Relaxed surfaces of Sc5SbTe4 (R-3m)

Miller indices refer to the conventional cell with roughly a = 4.1 Å, c = 50.5 Å. A slab's termination, or an adsorbate's site, needn't be the most stable one. Unless it was free, the lattice is the bulk crystal's, which may come from another functional.

A (01-12) slab (3 Sb, 15 Sc and 12 Te atoms), relaxed in r2SCAN+rVV10:
30
Lattice="4.1374 0 0 0 17.2421 0 0 0 25.787" pbc="T T F"
Te 0 11.826 7.471
Te 0 1.345 8.342
Sc 2.069 9.956 8.614
Sc 2.069 13.19 8.995
Sb 0 8.054 9.152
Sc 2.069 16.828 9.463
Sc 2.069 2.743 9.902
Te 0 14.883 10.262
Sc 2.069 6.474 10.362
Te 0 4.448 11.148
Te 2.069 11.291 11.135
Sc 0 9.343 11.924
Te 2.069 0.845 12.019
Sc 0 12.845 12.459
Sb 2.069 7.628 12.894
Sc 0 16.249 12.894
Sc 0 2.411 13.328
Te 2.069 14.411 13.768
Sc 0 5.913 13.863
Te 0 10.808 14.639
Te 2.069 3.965 14.652
Sc 2.069 8.783 15.425
Te 0 0.374 15.525
Sc 2.069 12.513 15.886
Sc 2.069 15.67 16.324
Sb 0 7.202 16.635
Sc 2.069 2.067 16.792
Sc 2.069 5.301 17.173
Te 0 13.911 17.445
Te 0 3.431 18.316

A (10-11) slab (3 Sb, 15 Sc and 12 Te atoms), relaxed in r2SCAN+rVV10 with the first 11 atoms held:
30
Lattice="4.1374 0 0 -2.0687 17.1175 0 0 0 26.4495" pbc="T T F"
Te 2.069 5.211 11.373
Te 0 15.498 11.851
Sb 0 8.684 12.327
Te 0 1.87 12.804
Te 2.069 12.156 13.282
Sc 2.069 7.173 13.63
Sc 2.069 3.664 13.876
Sc 2.069 0.25 14.115
Sc 0 13.954 14.353
Sc 0 10.445 14.599
Te 0 5.461 14.947
Sc 0 9.727 8.13
Sb 2.069 7.956 8.432
Te 2.069 1.619 9.17
Te 0 12.08 9.614
Sc 0 6.945 10.144
Sc 0 3.33 10.391
Sc 0 0.086 10.596
Sc 2.069 10.109 10.816
Sc 2.069 13.686 10.918
Te 2.069 15.776 15.321
Sb 2.069 8.991 16.031
Te 2.069 2.125 16.44
Te 0 12.45 16.88
Sc 0 7.315 17.081
Sc 0 4.024 17.394
Sc 0 0.366 17.618
Sc 2.069 14.269 17.695
Te 2.069 5.711 18.572
Te 0 15.972 19.02

A (01-15) slab (4 Sb, 20 Sc and 16 Te atoms), relaxed in r2SCAN+rVV10 with the first 16 atoms held:
40
Lattice="4.1374 0 0 2.0687 18.0899 0 0 0 29.0006" pbc="T T F"
Sc 2.069 10.993 11.962
Te 2.069 5.352 12.52
Te 4.137 8.987 12.526
Sc 4.137 3.26 13.053
Sc 2.069 14.223 13.092
Sb 2.069 1.357 13.653
Sc 4.137 6.58 14.214
Sc 2.069 17.543 14.253
Te 2.069 11.816 14.78
Te 4.137 15.451 14.786
Sc 4.137 9.81 15.344
Te 4.137 4.169 15.902
Te 2.069 7.804 15.908
Sc 2.069 2.077 16.435
Sc 4.137 13.04 16.474
Sb 4.137 0.174 17.035
Sc 4.138 8.878 7.767
Te 2.07 14.21 7.949
Sc 4.138 12.26 8.696
Te 4.138 6.386 9.036
Te 2.07 10.227 9.149
Sc 4.138 15.256 9.757
Sc 2.07 4.376 9.875
Sb 4.138 2.441 10.07
Sc 2.069 7.75 10.726
Sc 2.07 0.665 10.955
Te 2.07 16.631 11.347
Te 4.137 12.976 11.468
Sc 2.069 5.396 17.708
Sc 4.138 16.402 17.664
Te 2.069 14.323 18.071
Te 4.137 10.647 18.195
Sc 2.068 8.573 18.641
Te 2.068 2.958 19.321
Te 4.137 6.673 19.38
Sc 4.137 0.937 19.695
Sc 2.068 12.041 19.798
Sb 4.137 17.153 20.585
Sc 2.068 15.173 20.796
Te 4.137 13.117 21.545

A (0 1 -1 14) slab (5 Sb, 25 Sc and 20 Te atoms), relaxed in r2SCAN+rVV10:
50
Lattice="4.1374 0 0 0 23.8993 0 0 0 26.4811" pbc="T T F"
Te 0 4.076 7.397
Te 0 18.093 7.735
Sb 0 8.221 7.855
Sc 2.069 6.14 7.971
Sc 0 1.28 8.189
Te 0 22.259 8.235
Sc 2.069 20.076 8.318
Sc 2.069 10.116 8.474
Te 0 12.377 8.52
Sc 0 15.276 8.552
Te 2.069 1.701 10.065
Sc 0 3.838 10.373
Te 2.069 15.731 10.405
Sc 2.069 22.686 10.411
Sb 2.069 5.808 10.737
Sc 2.069 12.806 10.665
Sc 0 17.807 10.692
Sc 0 7.798 10.833
Te 2.069 19.824 11.117
Te 2.069 9.894 11.304
Te 0 23.04 12.557
Te 0 13.144 12.818
Sc 2.069 1.269 12.967
Sc 0 20.168 13.146
Sb 0 3.259 13.241
Sc 2.069 15.209 13.241
Sc 0 10.25 13.335
Sc 2.069 5.25 13.514
Te 0 17.274 13.663
Te 0 7.378 13.924
Te 2.069 20.524 15.177
Te 2.069 10.594 15.364
Sc 0 22.621 15.648
Sb 2.069 0.711 15.744
Sc 0 12.611 15.789
Sc 2.069 17.612 15.816
Sc 0 2.681 16.108
Sc 2.069 7.732 16.07
Te 2.069 14.687 16.076
Te 2.069 4.818 16.417
Sc 0 15.142 17.929
Te 0 18.041 17.961
Sc 2.069 20.302 18.007
Te 0 8.159 18.246
Sc 2.069 10.342 18.164
Sc 0 5.239 18.292
Sc 2.069 0.379 18.511
Sb 0 22.197 18.626
Te 0 12.325 18.746
Te 0 2.443 19.084
